Relaxed crystal structures

Na2CdSnS4 (Pmn21), relaxed in r2SCAN:
{"group": "Pmn2_1", "cell": {"a": 8.088, "b": 7.826, "c": 6.793}, "sites": [["Na", "4b", 0.2451, 0.1604, 0], ["Cd", "2a", 0, 0.3582, 0.4985], ["Sn", "2a", 0, 0.6574, -0.0072], ["S", "2a", 0, 0.3741, 0.1223], ["S", "2a", 0, 0.6546, 0.6403], ["S", "4b", 0.2416, 0.8166, 0.0944]]}

Na2CaSnS4 (I-4), relaxed in r2SCAN:
{"group": "I-4", "cell": {"a": 6.404, "c": 11.199}, "sites": [["Na", "2a", 0, 0, 0], ["Na", "2c", 0, 0.5, 0.25], ["Ca", "2b", 0, 0, 0.5], ["Sn", "2d", 0, 0.5, 0.75], ["S", "8g", 0.2202, 0.2774, 0.632]]}
